Relaxed structures from a DFT study of the aqueous cleavage of the Si-O bond of Si(CH3)(OH)2-OSiH3 (a cluster model of a low-k organosilicate) by HF with HCl; 3 further explicit waters, its parts already together

They can include metastable forms and fragments. Learned potentials proposed many of the starting structures.

The reactants' complex (1 C, 1 Cl, 1 F, 16 H, 6 O and 2 Si atoms, singlet), relaxed in B3LYP-D4 in a continuum of water:
27
pbc="F F F"
C -2.311 2.039 -0.325
Si -0.843 0.953 -0.529
O -0.984 -0.512 0.201
O 0.511 1.642 0.155
O -0.522 0.652 -2.096
Si -0.739 -0.219 -3.474
F 2.751 -1.8 -0.063
Cl -1.663 -0.534 3.131
O 2.377 0.297 1.364
O 1.378 -0.469 3.54
O 0.551 -2.593 -0.409
H -3.192 1.589 -0.811
H -2.13 3.025 -0.783
H -2.539 2.188 0.742
H -1.229 -0.543 1.172
H 0.743 2.562 -0.047
H -2.137 -0.077 -3.946
H -0.449 -1.65 -3.215
H 0.193 0.304 -4.5
H 0.394 -2.823 -1.339
H 1.571 0.149 4.263
H 1.67 0.84 0.882
H 2.559 -0.521 0.807
H 0.385 -0.48 3.455
H 1.966 -0.014 2.278
H -0.065 -1.831 -0.201
H 1.754 -2.176 -0.25

The products' complex (1 C, 1 Cl, 1 F, 16 H, 6 O and 2 Si atoms, singlet), relaxed in B3LYP-D4 in a continuum of water:
27
pbc="F F F"
C -2.064 -1.675 2.637
Si -0.509 -1.818 1.679
O -0.762 -2.658 0.306
O 0.239 -0.379 1.375
O -1.025 1.176 -0.322
Si -1.506 2.75 -0.098
F 0.61 -2.594 2.561
Cl 1.465 -2.396 -1.858
O 2.319 1.746 -1.339
O 0.253 0.43 -2.546
O 2.499 -0.331 0.073
H -2.794 -1.062 2.084
H -1.877 -1.197 3.611
H -2.507 -2.668 2.811
H 2.286 -1.066 -0.588
H -0.26 0.26 0.783
H -2.601 3.099 -1.037
H -1.984 2.833 1.3
H -0.374 3.686 -0.309
H -0.165 0.5 -3.418
H -0.077 -2.631 -0.407
H 1.615 1.425 -1.954
H 3.101 1.913 -1.89
H 1.686 -0.305 0.681
H 0.562 -0.503 -2.46
H 2.489 0.559 -0.485
H -0.619 0.906 -1.192

An intermediate (1 C, 1 Cl, 1 F, 16 H, 6 O and 2 Si atoms, singlet), relaxed in B3LYP-D4 in a continuum of water:
27
pbc="F F F"
C 1.906 -1.605 1.362
Si 1.379 -0.406 0.043
O -0.48 -0.864 0.465
O 0.948 1.181 0.464
O 0.983 -0.903 -1.488
Si 1.69 -0.846 -2.973
F 2.952 0.095 -0.413
Cl -2.873 2.555 2.378
O -1.285 2.274 -0.083
O -2.242 0.211 -1.373
O -1.352 -0.131 2.834
H 2.982 -1.539 1.574
H 1.351 -1.43 2.297
H 1.677 -2.633 1.037
H -1.144 -0.586 -0.21
H 1.675 1.817 0.372
H 2.939 -1.646 -3.007
H 0.722 -1.419 -3.938
H 1.995 0.552 -3.366
H -0.373 1.865 0.176
H -1.959 -0.776 3.229
H -1.741 1.563 -0.638
H -1.836 2.39 0.774
H -2.006 0.132 -2.312
H -3.196 0.034 -1.323
H -0.834 -0.586 1.366
H -1.878 0.703 2.754

An intermediate (1 C, 1 Cl, 1 F, 16 H, 6 O and 2 Si atoms, singlet), relaxed in B3LYP-D4 in a continuum of water:
27
pbc="F F F"
C 1.535 -0.581 -1.869
Si 0.737 0.822 -0.955
O -0.919 0.647 -0.486
O 1.594 2.075 -0.282
O 1.098 -0.05 0.737
Si 1.545 0.688 2.192
F 0.225 1.706 -2.3
Cl -1.989 -3.231 1.641
O -2.948 1.358 -1.877
O 0.89 -2.559 0.859
O -1.838 -0.179 1.678
H 1.707 -0.324 -2.924
H 0.879 -1.466 -1.837
H 2.493 -0.865 -1.408
H -1.284 0.275 0.432
H 1.578 2.906 -0.778
H 1.384 -0.37 3.214
H 2.956 1.121 2.135
H 0.645 1.822 2.474
H -2.74 0.163 1.789
H 1.072 -2.949 -0.011
H -3.038 0.838 -2.693
H -2.914 2.282 -2.173
H 0.989 -1.088 0.763
H -0.041 -2.83 1.084
H -1.688 0.958 -1.087
H -1.928 -1.172 1.682

An intermediate (1 C, 1 Cl, 1 F, 16 H, 6 O and 2 Si atoms, singlet), relaxed in B3LYP-D4 in a continuum of water:
27
pbc="F F F"
C 2.132 -0.046 -1.99
Si 0.394 0.434 -1.545
O -0.792 -0.761 -1.43
O 0.048 1.905 -0.812
O 0.778 -0.103 0.342
Si 1.392 0.858 1.581
F -0.112 0.94 -3.08
Cl -1.71 -2.239 2.841
O -2.25 1.884 0.778
O 0.69 -2.59 0.926
O -2.52 -0.629 0.499
H 2.329 0.073 -3.065
H 2.318 -1.094 -1.709
H 2.853 0.571 -1.431
H -1.833 -0.776 -0.238
H -0.103 2.635 -1.432
H 2.455 1.726 1.034
H 0.318 1.665 2.193
H 1.95 -0.084 2.577
H -2.233 -1.161 1.321
H 0.413 -3.135 0.171
H -2.028 2.167 1.68
H -1.421 2.002 0.257
H 0.754 -1.116 0.52
H -0.076 -2.608 1.555
H -1.283 -0.903 -2.255
H -2.463 0.385 0.712
